Relaxed structures from a DFT study of these cases:
- tricarbonyl(trimethylenemethane)ruthenium adsorbed on a full inhibitor layer of acetic acid (bound by AcOH → C2H3O* + O* + ½ H2; 3.9 per nm²) on bare Mo(110)
- the reaction Ru(tmm)(CO)3 → C7H5O3Ru* + H* (by C-H scission; Ru(tmm)(CO)3 = tricarbonyl(trimethylenemethane)ruthenium) at a full inhibitor layer of acetic acid (bound by AcOH → C2H3O* + O* + ½ H2; 3.9 per nm²) on bare Mo(110)
- the reaction Ru(tmm)(CO)3 → Ru(tmm)(CO)2* + CO* (Ru(tmm)(CO)3 = tricarbonyl(trimethylenemethane)ruthenium) at a full inhibitor layer of acetic acid (bound by AcOH → C2H3O* + O* + ½ H2; 3.9 per nm²) on bare Mo(110)
- the reaction [O]* + Ru(tmm)(CO)3 → [O]Ru(tmm)(CO)2* + CO (Ru(tmm)(CO)3 = tricarbonyl(trimethylenemethane)ruthenium) at a full inhibitor layer of acetic acid (bound by AcOH → C2H3O* + O* + ½ H2; 3.9 per nm²) on bare Mo(110)
- tricarbonyl(trimethylenemethane)ruthenium adsorbed on a full inhibitor layer of acetic acid (bound by AcOH → C2H3O* + O* + ½ H2; 3.9 per nm²), less one molecule per cell, on bare Mo(110)
- the reaction [O]* + Ru(tmm)(CO)3 → [O]Ru(tmm)(CO)2* + CO (Ru(tmm)(CO)3 = tricarbonyl(trimethylenemethane)ruthenium) at a full inhibitor layer of acetic acid (bound by AcOH → C2H3O* + O* + ½ H2; 3.9 per nm²), less one molecule per cell, on bare Mo(110)
- the reaction Ru(tmm)(CO)3 → C7H5O3Ru* + H* (by C-H scission; Ru(tmm)(CO)3 = tricarbonyl(trimethylenemethane)ruthenium) at a full inhibitor layer of acetic acid (bound by AcOH → C2H3O* + O* + ½ H2; 3.9 per nm²), less one molecule per cell, on bare Mo(110)
- the reaction Ru(tmm)(CO)3 → Ru(tmm)(CO)2* + CO* (Ru(tmm)(CO)3 = tricarbonyl(trimethylenemethane)ruthenium) at a full inhibitor layer of acetic acid (bound by AcOH → C2H3O* + O* + ½ H2; 3.9 per nm²), less one molecule per cell, on bare Mo(110)

They can include metastable forms and reference structures, such as a clean host or a free molecule. Learned potentials proposed many of the starting structures, and made any amorphous part.

A slab (C17H21Mo88O13Ru), relaxed in r2SCAN+rVV10 with the first 44 atoms held:
140
Lattice="12.9631 0 0 -6.1003 11.8623 0 0 0 27.5" pbc="T T F"
Mo 6.482 0 6
Mo 9.15 0.539 6
Mo 11.819 1.078 6
Mo 1.525 1.618 6
Mo 4.194 2.157 6
Mo 6.863 2.696 6
Mo 9.532 3.235 6
Mo -0.762 3.774 6
Mo 1.906 4.314 6
Mo 4.575 4.853 6
Mo 7.244 5.392 6
Mo -3.05 5.931 6
Mo -0.381 6.47 6
Mo 2.288 7.01 6
Mo 4.957 7.549 6
Mo 7.625 8.088 6
Mo -2.669 8.627 6
Mo 0 9.166 6
Mo 2.669 9.706 6
Mo 5.338 10.245 6
Mo -4.957 10.784 6
Mo -2.288 11.323 6
Mo 0 0 8.223
Mo 2.669 0.539 8.223
Mo 5.338 1.078 8.223
Mo 8.007 1.618 8.223
Mo 10.676 2.157 8.223
Mo 0.381 2.696 8.223
Mo 3.05 3.235 8.223
Mo 5.719 3.774 8.223
Mo 8.388 4.314 8.223
Mo -1.906 4.853 8.223
Mo 0.763 5.392 8.223
Mo 3.431 5.931 8.223
Mo 6.1 6.47 8.223
Mo 8.769 7.01 8.223
Mo -1.525 7.549 8.223
Mo 1.144 8.088 8.223
Mo 3.813 8.627 8.223
Mo 6.482 9.166 8.223
Mo -3.813 9.706 8.223
Mo -1.144 10.245 8.223
Mo 1.525 10.784 8.223
Mo 4.194 11.323 8.223
Mo 1.888 4.322 10.432
Mo 9.903 5.914 10.419
Mo 2.312 7.025 10.45
Mo 0.022 9.157 10.364
Mo 5.341 10.261 10.429
Mo 0.388 11.825 10.421
Mo 9.16 0.555 10.498
Mo 11.837 1.065 10.472
Mo 1.533 1.62 10.464
Mo 4.175 2.164 10.47
Mo 6.854 2.713 10.471
Mo 9.52 3.249 10.512
Mo -0.755 3.746 10.454
Mo 4.604 4.858 10.455
Mo 7.264 5.413 10.47
Mo -0.388 6.466 10.46
Mo 4.974 7.552 10.497
Mo 7.613 8.101 10.488
Mo -2.653 8.628 10.482
Mo 2.68 9.709 10.457
Mo -4.91 10.786 10.455
Mo -2.281 11.342 10.485
Mo 12.922 0.055 12.593
Mo 3.074 3.272 12.608
Mo 5.725 3.82 12.604
Mo 0.761 5.424 12.562
Mo -1.507 7.628 12.597
Mo 1.127 8.083 12.627
Mo 3.912 8.719 12.623
Mo -1.12 10.267 12.647
Mo 1.448 10.711 12.569
Mo 2.644 0.589 12.749
Mo 5.394 1.091 12.662
Mo 7.926 1.563 12.693
Mo 10.63 2.233 12.683
Mo 0.239 2.776 12.701
Mo 8.385 4.307 12.718
Mo -1.847 4.896 12.658
Mo 3.371 5.897 12.669
Mo 8.884 6.996 12.729
Mo 6.609 9.217 12.652
Mo -3.898 9.777 12.681
Mo 4.164 11.266 12.691
Mo 6.048 6.485 12.763
O 1.821 6.611 13.816
O 4.429 7.135 13.806
O 2.557 11.847 13.802
O 9.058 2.747 13.878
O -0.262 4.359 13.901
O 11.414 0.578 14.129
C 4.58 2.383 14.138
C -0.539 1.522 14.233
O 9.553 5.445 14.209
C -2.416 6.426 14.181
C 8.032 8.257 14.237
O 3.223 2.048 14.29
O 6.675 7.911 14.262
C -2.069 11.043 14.33
O -3.439 11.057 14.344
H 5.971 3.771 15.089
C 5.139 3.091 15.347
C -1.802 6.66 15.53
H -1.164 7.549 15.517
H 4.962 9.022 15.469
H 4.301 10.754 15.541
C -0.108 1.737 15.649
C 8.459 8.63 15.63
H 0.756 2.401 15.696
H -3.455 8.911 15.677
C -1.52 11.373 15.688
H -0.44 11.512 15.668
H 4.362 3.678 15.847
H -1.177 5.799 15.789
C 4.173 9.702 15.767
C 2.853 9.195 16.002
H 7.856 9.463 16.006
H 4.089 0.402 16.091
H 0.157 0.779 16.109
H 5.563 2.37 16.055
H -0.927 2.182 16.224
H 3.524 7.146 16.18
H -2.572 6.783 16.294
H 8.285 7.772 16.289
H 2.02 11.171 16.313
H -1.753 10.543 16.367
C 2.794 7.867 16.526
C 1.946 10.128 16.596
H 1.83 7.469 16.819
H 0.968 9.774 16.902
Ru 3.61 9.416 17.928
C 5.178 8.44 18.426
C 4.188 11.139 18.532
O 6.123 7.84 18.662
O 10.631 0.325 18.838
C 2.547 8.959 19.447
O 1.874 8.672 20.327

A slab (C10H15Mo88O10), relaxed in r2SCAN+rVV10 with the first 44 atoms held:
123
Lattice="12.9631 0 0 -6.1003 11.8623 0 0 0 25" pbc="T T F"
Mo 6.482 0 6
Mo 9.15 0.539 6
Mo 11.819 1.078 6
Mo 1.525 1.618 6
Mo 4.194 2.157 6
Mo 6.863 2.696 6
Mo 9.532 3.235 6
Mo -0.762 3.774 6
Mo 1.906 4.314 6
Mo 4.575 4.853 6
Mo 7.244 5.392 6
Mo -3.05 5.931 6
Mo -0.381 6.47 6
Mo 2.288 7.01 6
Mo 4.957 7.549 6
Mo 7.625 8.088 6
Mo -2.669 8.627 6
Mo 0 9.166 6
Mo 2.669 9.706 6
Mo 5.338 10.245 6
Mo -4.957 10.784 6
Mo -2.288 11.323 6
Mo 0 0 8.223
Mo 2.669 0.539 8.223
Mo 5.338 1.078 8.223
Mo 8.007 1.618 8.223
Mo 10.676 2.157 8.223
Mo 0.381 2.696 8.223
Mo 3.05 3.235 8.223
Mo 5.719 3.774 8.223
Mo 8.388 4.314 8.223
Mo -1.906 4.853 8.223
Mo 0.763 5.392 8.223
Mo 3.431 5.931 8.223
Mo 6.1 6.47 8.223
Mo 8.769 7.01 8.223
Mo -1.525 7.549 8.223
Mo 1.144 8.088 8.223
Mo 3.813 8.627 8.223
Mo 6.482 9.166 8.223
Mo -3.813 9.706 8.223
Mo -1.144 10.245 8.223
Mo 1.525 10.784 8.223
Mo 4.194 11.323 8.223
Mo 1.889 4.323 10.434
Mo 9.902 5.913 10.419
Mo 2.312 7.024 10.448
Mo 0.023 9.156 10.363
Mo 5.343 10.263 10.429
Mo 0.389 11.827 10.42
Mo 9.161 0.556 10.499
Mo 11.838 1.065 10.472
Mo 1.534 1.62 10.465
Mo 4.175 2.165 10.471
Mo 6.854 2.713 10.472
Mo 9.52 3.248 10.513
Mo -0.754 3.746 10.454
Mo 4.604 4.859 10.457
Mo 7.263 5.414 10.473
Mo -0.388 6.465 10.46
Mo 4.976 7.551 10.493
Mo 7.611 8.102 10.49
Mo -2.654 8.628 10.483
Mo 2.68 9.71 10.452
Mo -4.91 10.785 10.457
Mo -2.281 11.342 10.484
Mo 12.925 0.056 12.593
Mo 3.074 3.272 12.61
Mo 5.724 3.822 12.605
Mo 0.761 5.425 12.563
Mo -1.506 7.627 12.596
Mo 1.131 8.084 12.625
Mo 3.916 8.715 12.602
Mo -1.117 10.266 12.643
Mo 1.452 10.709 12.57
Mo 2.646 0.588 12.75
Mo 5.396 1.089 12.661
Mo 7.928 1.557 12.696
Mo 10.63 2.229 12.686
Mo 0.239 2.777 12.699
Mo 8.384 4.305 12.718
Mo -1.847 4.895 12.657
Mo 3.372 5.902 12.678
Mo 8.884 6.996 12.727
Mo 6.605 9.224 12.662
Mo -3.897 9.777 12.681
Mo 4.164 11.261 12.7
Mo 6.044 6.491 12.769
O 1.821 6.616 13.818
O 4.419 7.169 13.805
O 2.561 11.838 13.808
O 9.058 2.746 13.879
O -0.263 4.358 13.9
O 11.415 0.57 14.13
C 4.581 2.381 14.138
C -0.543 1.518 14.23
O 9.554 5.442 14.208
C -2.417 6.425 14.179
C 8.036 8.26 14.234
O 3.225 2.046 14.29
O 6.679 7.915 14.262
C -2.057 11.036 14.329
O -3.427 11.058 14.346
H 5.974 3.765 15.09
C 5.14 3.087 15.348
C -1.801 6.656 15.527
H -1.163 7.545 15.518
C -0.104 1.741 15.643
C 8.471 8.628 15.626
H 0.759 2.406 15.681
H -3.442 8.904 15.667
C -1.497 11.349 15.687
H -0.415 11.473 15.665
H 4.365 3.675 15.847
H -1.176 5.795 15.783
H 7.872 9.461 16.006
H 4.127 0.383 16.097
H 0.164 0.785 16.105
H 5.564 2.364 16.054
H -0.921 2.189 16.218
H -2.57 6.777 16.292
H 8.299 7.767 16.281
H -1.74 10.518 16.36

A slab (C17H21Mo88O13Ru), relaxed in r2SCAN+rVV10 with the first 44 atoms held:
140
Lattice="12.9631 0 0 -6.1003 11.8623 0 0 0 27.5" pbc="T T F"
Mo 6.482 0 6
Mo 9.15 0.539 6
Mo 11.819 1.078 6
Mo 1.525 1.618 6
Mo 4.194 2.157 6
Mo 6.863 2.696 6
Mo 9.532 3.235 6
Mo -0.762 3.774 6
Mo 1.906 4.314 6
Mo 4.575 4.853 6
Mo 7.244 5.392 6
Mo -3.05 5.931 6
Mo -0.381 6.47 6
Mo 2.288 7.01 6
Mo 4.957 7.549 6
Mo 7.625 8.088 6
Mo -2.669 8.627 6
Mo 0 9.166 6
Mo 2.669 9.706 6
Mo 5.338 10.245 6
Mo -4.957 10.784 6
Mo -2.288 11.323 6
Mo 0 0 8.223
Mo 2.669 0.539 8.223
Mo 5.338 1.078 8.223
Mo 8.007 1.618 8.223
Mo 10.676 2.157 8.223
Mo 0.381 2.696 8.223
Mo 3.05 3.235 8.223
Mo 5.719 3.774 8.223
Mo 8.388 4.314 8.223
Mo -1.906 4.853 8.223
Mo 0.763 5.392 8.223
Mo 3.431 5.931 8.223
Mo 6.1 6.47 8.223
Mo 8.769 7.01 8.223
Mo -1.525 7.549 8.223
Mo 1.144 8.088 8.223
Mo 3.813 8.627 8.223
Mo 6.482 9.166 8.223
Mo -3.813 9.706 8.223
Mo -1.144 10.245 8.223
Mo 1.525 10.784 8.223
Mo 4.194 11.323 8.223
Mo 6.863 2.714 10.44
Mo 1.892 4.318 10.414
Mo 4.608 4.839 10.411
Mo 7.277 5.409 10.442
Mo 9.908 5.938 10.438
Mo 2.332 7.005 10.429
Mo 0.027 9.168 10.405
Mo 5.319 10.253 10.445
Mo 0.379 11.82 10.443
Mo 9.143 0.554 10.497
Mo 11.824 1.076 10.478
Mo 1.535 1.624 10.453
Mo 4.183 2.155 10.456
Mo 9.527 3.254 10.504
Mo -0.753 3.768 10.453
Mo -0.382 6.475 10.475
Mo 4.987 7.541 10.483
Mo 7.614 8.106 10.48
Mo -2.647 8.648 10.495
Mo 2.685 9.692 10.474
Mo -4.941 10.784 10.461
Mo -2.296 11.329 10.502
Mo 0.795 5.411 12.55
Mo -0.024 0.126 12.583
Mo 5.394 1.133 12.628
Mo 3.088 3.277 12.58
Mo 5.746 3.8 12.574
Mo 3.411 5.883 12.616
Mo 6.077 6.433 12.635
Mo -1.511 7.607 12.641
Mo 1.472 10.819 12.626
Mo 2.656 0.612 12.713
Mo 7.95 1.6 12.687
Mo 10.673 2.254 12.704
Mo 0.283 2.815 12.696
Mo 8.42 4.257 12.673
Mo -1.821 4.921 12.684
Mo 8.87 7.017 12.693
Mo 1.165 8.091 12.689
Mo 3.925 8.681 12.694
Mo 6.477 9.302 12.686
Mo -3.934 9.769 12.697
Mo 4.21 11.24 12.718
Mo -1.171 10.256 12.805
O 8.72 0.072 13.816
O 4.534 6.998 13.787
O 9.089 2.762 13.886
O -0.252 4.388 13.925
O 1.911 6.53 13.884
O 11.376 0.727 14.106
C 4.599 2.442 14.123
O 7.207 7.506 14.068
C -0.471 1.556 14.221
O 9.504 5.413 14.165
C -2.501 6.434 14.209
C 8.087 8.578 14.224
C 0.557 9.287 14.173
O 3.251 2.078 14.268
O -3.669 11.123 14.323
O 0.299 10.527 14.436
C -2.308 11.094 14.374
C 4.72 9.623 14.633
H 5.832 9.583 14.752
H 4.492 10.68 14.85
H 5.991 3.819 15.082
C 5.138 3.165 15.333
Ru 1.315 7.779 15.52
C -0.036 1.739 15.639
C -2.087 6.694 15.625
H 0.868 2.347 15.686
C 8.365 8.807 15.688
C -1.863 11.542 15.744
H 5.265 0.025 15.783
H 4.36 3.78 15.795
H -1.8 7.736 15.756
C 4.137 8.861 15.788
H 2.43 10.169 15.819
H -1.226 6.062 15.877
H -3.598 9.199 15.851
H 3.563 0.466 16.091
H 0.175 0.765 16.096
H 5.522 2.449 16.068
H 7.658 9.53 16.107
H -0.826 2.231 16.215
H 5.854 7.669 16.172
H 8.252 7.868 16.233
C 2.767 9.211 16.216
H -2.902 6.456 16.313
H -1.951 10.698 16.436
C 4.854 7.95 16.471
C 1.885 6.478 16.781
C 0.267 8.566 16.786
H 4.426 7.44 17.326
H 2.7 9.219 17.302
O 2.185 5.699 17.568
O -0.405 9.045 17.591

A slab (C10H15Mo88O10), relaxed in r2SCAN+rVV10 with the first 44 atoms held:
123
Lattice="12.9631 0 0 -6.1003 11.8623 0 0 0 25" pbc="T T F"
Mo 6.482 0 6
Mo 9.15 0.539 6
Mo 11.819 1.078 6
Mo 1.525 1.618 6
Mo 4.194 2.157 6
Mo 6.863 2.696 6
Mo 9.532 3.235 6
Mo -0.762 3.774 6
Mo 1.906 4.314 6
Mo 4.575 4.853 6
Mo 7.244 5.392 6
Mo -3.05 5.931 6
Mo -0.381 6.47 6
Mo 2.288 7.01 6
Mo 4.957 7.549 6
Mo 7.625 8.088 6
Mo -2.669 8.627 6
Mo 0 9.166 6
Mo 2.669 9.706 6
Mo 5.338 10.245 6
Mo -4.957 10.784 6
Mo -2.288 11.323 6
Mo 0 0 8.223
Mo 2.669 0.539 8.223
Mo 5.338 1.078 8.223
Mo 8.007 1.618 8.223
Mo 10.676 2.157 8.223
Mo 0.381 2.696 8.223
Mo 3.05 3.235 8.223
Mo 5.719 3.774 8.223
Mo 8.388 4.314 8.223
Mo -1.906 4.853 8.223
Mo 0.763 5.392 8.223
Mo 3.431 5.931 8.223
Mo 6.1 6.47 8.223
Mo 8.769 7.01 8.223
Mo -1.525 7.549 8.223
Mo 1.144 8.088 8.223
Mo 3.813 8.627 8.223
Mo 6.482 9.166 8.223
Mo -3.813 9.706 8.223
Mo -1.144 10.245 8.223
Mo 1.525 10.784 8.223
Mo 4.194 11.323 8.223
Mo 6.857 2.693 10.447
Mo 9.905 5.913 10.419
Mo 2.295 7.008 10.423
Mo 0.01 9.16 10.359
Mo 5.344 10.259 10.418
Mo 0.385 11.821 10.42
Mo 9.162 0.549 10.499
Mo 11.835 1.068 10.474
Mo 1.532 1.617 10.466
Mo 4.182 2.155 10.481
Mo 9.517 3.25 10.511
Mo -0.746 3.752 10.464
Mo 1.902 4.342 10.462
Mo 4.6 4.847 10.468
Mo 7.259 5.406 10.49
Mo -0.391 6.466 10.474
Mo 4.959 7.54 10.479
Mo 7.621 8.109 10.454
Mo -2.658 8.624 10.489
Mo 2.674 9.7 10.461
Mo -4.921 10.781 10.464
Mo -2.29 11.331 10.485
Mo 3.842 8.706 12.512
Mo 12.916 0.058 12.585
Mo 3.019 3.211 12.613
Mo 0.798 5.441 12.578
Mo 6.106 6.521 12.631
Mo -1.51 7.62 12.604
Mo 1.124 8.088 12.618
Mo 6.522 9.175 12.637
Mo -1.148 10.258 12.644
Mo 1.43 10.707 12.573
Mo 5.376 1.104 12.656
Mo 7.905 1.563 12.694
Mo 10.632 2.213 12.691
Mo 0.222 2.783 12.715
Mo 5.701 3.79 12.695
Mo 8.419 4.254 12.695
Mo -1.819 4.896 12.68
Mo 8.874 6.987 12.726
Mo -3.951 9.737 12.69
Mo 4.146 11.277 12.693
Mo 2.631 0.566 12.754
Mo 3.445 5.918 12.767
O 1.969 6.715 13.839
O 2.544 11.848 13.801
O 9.067 2.72 13.889
O -0.237 4.378 13.926
O 5.011 5.332 13.854
O 11.409 0.54 14.135
C -0.573 1.516 14.231
C 4.552 2.326 14.193
O 9.54 5.425 14.191
C -2.436 6.417 14.185
O 6.542 7.86 14.248
C 7.91 8.196 14.236
O 3.188 1.994 14.295
C -2.148 10.945 14.329
O -3.511 11.018 14.352
H 6.068 3.329 15.381
C 5.072 2.891 15.49
C -1.847 6.646 15.545
H -1.19 7.52 15.54
C -0.129 1.733 15.644
C 8.328 8.568 15.632
H 0.715 2.421 15.683
H -3.591 8.865 15.682
C -1.571 11.191 15.695
H -0.49 11.315 15.671
H -1.249 5.774 15.829
H 4.396 3.656 15.882
H 7.71 9.388 16.012
H 4.055 0.205 16.147
H 0.17 0.779 16.091
H 5.159 2.086 16.228
H -0.954 2.151 16.23
H -2.632 6.795 16.29
H 8.17 7.701 16.284
H -1.811 10.33 16.33

A slab (C17H21Mo88O13Ru), relaxed in r2SCAN+rVV10 with the first 44 atoms held:
140
Lattice="12.9631 0 0 -6.1003 11.8623 0 0 0 27.5" pbc="T T F"
Mo 6.482 0 6
Mo 9.15 0.539 6
Mo 11.819 1.078 6
Mo 1.525 1.618 6
Mo 4.194 2.157 6
Mo 6.863 2.696 6
Mo 9.532 3.235 6
Mo -0.762 3.774 6
Mo 1.906 4.314 6
Mo 4.575 4.853 6
Mo 7.244 5.392 6
Mo -3.05 5.931 6
Mo -0.381 6.47 6
Mo 2.288 7.01 6
Mo 4.957 7.549 6
Mo 7.625 8.088 6
Mo -2.669 8.627 6
Mo 0 9.166 6
Mo 2.669 9.706 6
Mo 5.338 10.245 6
Mo -4.957 10.784 6
Mo -2.288 11.323 6
Mo 0 0 8.223
Mo 2.669 0.539 8.223
Mo 5.338 1.078 8.223
Mo 8.007 1.618 8.223
Mo 10.676 2.157 8.223
Mo 0.381 2.696 8.223
Mo 3.05 3.235 8.223
Mo 5.719 3.774 8.223
Mo 8.388 4.314 8.223
Mo -1.906 4.853 8.223
Mo 0.763 5.392 8.223
Mo 3.431 5.931 8.223
Mo 6.1 6.47 8.223
Mo 8.769 7.01 8.223
Mo -1.525 7.549 8.223
Mo 1.144 8.088 8.223
Mo 3.813 8.627 8.223
Mo 6.482 9.166 8.223
Mo -3.813 9.706 8.223
Mo -1.144 10.245 8.223
Mo 1.525 10.784 8.223
Mo 4.194 11.323 8.223
Mo 6.846 2.682 10.427
Mo 1.898 4.329 10.438
Mo 4.601 4.84 10.441
Mo 2.316 7.027 10.444
Mo 4.973 7.531 10.443
Mo 7.63 8.118 10.442
Mo 0.028 9.125 10.416
Mo 5.325 10.245 10.424
Mo 0.376 11.842 10.4
Mo 9.154 0.546 10.493
Mo 11.835 1.082 10.465
Mo 1.529 1.623 10.45
Mo 4.182 2.158 10.465
Mo 9.511 3.253 10.498
Mo -0.76 3.765 10.467
Mo 7.253 5.417 10.474
Mo -3.05 5.939 10.468
Mo -0.372 6.496 10.513
Mo -2.661 8.63 10.508
Mo 2.649 9.691 10.454
Mo -4.923 10.792 10.45
Mo -2.291 11.324 10.484
Mo 0.819 5.372 12.543
Mo -0.037 0.079 12.561
Mo 5.361 1.105 12.638
Mo 3.022 3.183 12.598
Mo 8.406 4.197 12.629
Mo 3.441 5.966 12.605
Mo 6.119 6.492 12.555
Mo 6.53 9.173 12.599
Mo -1.174 10.273 12.603
Mo 1.444 10.734 12.612
Mo 4.151 11.324 12.636
Mo 7.904 1.595 12.675
Mo 10.643 2.232 12.695
Mo 0.244 2.784 12.714
Mo 5.668 3.803 12.697
Mo -1.846 4.928 12.703
Mo 8.859 7.064 12.733
Mo 3.92 8.672 12.678
Mo -3.938 9.764 12.723
Mo 2.637 0.62 12.76
Mo -1.469 7.558 12.775
Mo 1.133 8.126 12.926
O 8.688 0.079 13.762
O 9.071 2.718 13.887
O -0.261 4.355 13.911
O 5.005 5.406 13.873
O 1.93 6.351 13.926
O 11.416 0.564 14.097
O 9.446 5.359 14.06
O 7.172 7.546 14.134
C -0.553 1.521 14.222
C 4.605 2.355 14.181
O 3.235 2.069 14.333
C -2.651 6.44 14.317
C 8.02 8.639 14.284
O -3.45 11.092 14.335
C -2.076 11.07 14.316
C 4.598 9.366 14.42
C 1.423 9.767 14.747
H 0.593 10.491 14.664
C -0.134 7.846 14.847
H -1.028 8.482 14.929
H 2.322 10.203 15.161
H 6.233 3.294 15.265
Ru 3.493 6.672 15.273
H -0.24 6.854 15.269
C 1.082 8.497 15.255
C 5.226 2.899 15.443
O 4.942 9.824 15.452
C -0.129 1.714 15.643
H 0.735 2.376 15.706
C 8.189 8.961 15.742
C -1.566 11.393 15.698
H -0.523 11.703 15.716
C -2.577 6.53 15.822
H 4.616 3.692 15.878
H -3.816 9.428 15.948
H 7.404 9.662 16.042
H 3.914 0.314 16.142
H 0.128 0.747 16.089
H 5.331 2.099 16.183
H -0.952 2.151 16.218
H -1.869 5.784 16.199
H 9.405 6.281 16.231
H -2.278 7.507 16.191
C 2.026 7.885 16.221
H 8.069 8.06 16.342
H -1.666 10.501 16.329
C 2.93 5.324 16.391
C 4.863 7.099 16.448
H 2.576 8.668 16.743
H 1.477 7.28 16.944
O 2.477 4.524 17.082
O 5.679 7.333 17.222

A slab (C10H15Mo88O10), relaxed in r2SCAN+rVV10 with the first 44 atoms held:
123
Lattice="12.9631 0 0 -6.1003 11.8623 0 0 0 25" pbc="T T F"
Mo 6.482 0 6
Mo 9.15 0.539 6
Mo 11.819 1.078 6
Mo 1.525 1.618 6
Mo 4.194 2.157 6
Mo 6.863 2.696 6
Mo 9.532 3.235 6
Mo -0.762 3.774 6
Mo 1.906 4.314 6
Mo 4.575 4.853 6
Mo 7.244 5.392 6
Mo -3.05 5.931 6
Mo -0.381 6.47 6
Mo 2.288 7.01 6
Mo 4.957 7.549 6
Mo 7.625 8.088 6
Mo -2.669 8.627 6
Mo 0 9.166 6
Mo 2.669 9.706 6
Mo 5.338 10.245 6
Mo -4.957 10.784 6
Mo -2.288 11.323 6
Mo 0 0 8.223
Mo 2.669 0.539 8.223
Mo 5.338 1.078 8.223
Mo 8.007 1.618 8.223
Mo 10.676 2.157 8.223
Mo 0.381 2.696 8.223
Mo 3.05 3.235 8.223
Mo 5.719 3.774 8.223
Mo 8.388 4.314 8.223
Mo -1.906 4.853 8.223
Mo 0.763 5.392 8.223
Mo 3.431 5.931 8.223
Mo 6.1 6.47 8.223
Mo 8.769 7.01 8.223
Mo -1.525 7.549 8.223
Mo 1.144 8.088 8.223
Mo 3.813 8.627 8.223
Mo 6.482 9.166 8.223
Mo -3.813 9.706 8.223
Mo -1.144 10.245 8.223
Mo 1.525 10.784 8.223
Mo 4.194 11.323 8.223
Mo 1.889 4.323 10.435
Mo 9.902 5.912 10.418
Mo 2.31 7.024 10.447
Mo 0.023 9.158 10.364
Mo 5.343 10.264 10.429
Mo 0.389 11.827 10.42
Mo 9.16 0.554 10.498
Mo 11.837 1.064 10.471
Mo 1.534 1.62 10.465
Mo 4.175 2.164 10.471
Mo 6.854 2.713 10.472
Mo 9.519 3.248 10.51
Mo -0.755 3.745 10.453
Mo 4.604 4.858 10.457
Mo 7.263 5.414 10.475
Mo -0.389 6.464 10.459
Mo 4.975 7.551 10.495
Mo 7.612 8.101 10.49
Mo -2.652 8.628 10.482
Mo 2.681 9.71 10.454
Mo -4.909 10.785 10.456
Mo -2.281 11.34 10.484
Mo 12.928 0.055 12.591
Mo 3.076 3.269 12.61
Mo 5.724 3.822 12.605
Mo 0.759 5.422 12.56
Mo -1.505 7.624 12.595
Mo 1.131 8.083 12.624
Mo 3.915 8.716 12.606
Mo -1.116 10.262 12.643
Mo 1.455 10.709 12.571
Mo 2.648 0.586 12.747
Mo 5.398 1.086 12.659
Mo 7.931 1.556 12.695
Mo 10.627 2.229 12.677
Mo 0.232 2.774 12.703
Mo 8.384 4.306 12.719
Mo -1.849 4.897 12.656
Mo 3.371 5.902 12.678
Mo 8.886 6.996 12.727
Mo 6.604 9.223 12.66
Mo -3.897 9.775 12.681
Mo 4.169 11.266 12.701
Mo 6.042 6.494 12.77
O 1.818 6.616 13.817
O 4.417 7.165 13.808
O 2.565 11.841 13.807
O 9.06 2.747 13.878
O -0.265 4.358 13.9
O 11.43 0.54 14.142
C 4.586 2.38 14.137
C -0.559 1.516 14.232
O 9.551 5.443 14.211
C -2.419 6.425 14.18
C 8.032 8.254 14.234
O 3.231 2.041 14.289
O 6.672 7.919 14.263
C -2.067 11.023 14.329
O -3.435 11.057 14.348
H 5.979 3.759 15.095
C 5.145 3.082 15.349
C -1.803 6.658 15.527
H -1.168 7.548 15.516
C -0.116 1.753 15.641
C 8.466 8.625 15.625
H 0.728 2.442 15.672
H -3.446 8.898 15.668
C -1.502 11.326 15.687
H -0.418 11.431 15.666
H 4.369 3.67 15.849
H -1.175 5.799 15.783
H 7.868 9.46 16.003
H 4.138 0.368 16.097
H 0.183 0.805 16.101
H 5.565 2.356 16.054
H -0.941 2.178 16.221
H -2.572 6.778 16.293
H 8.29 7.765 16.282
H -1.76 10.5 16.361
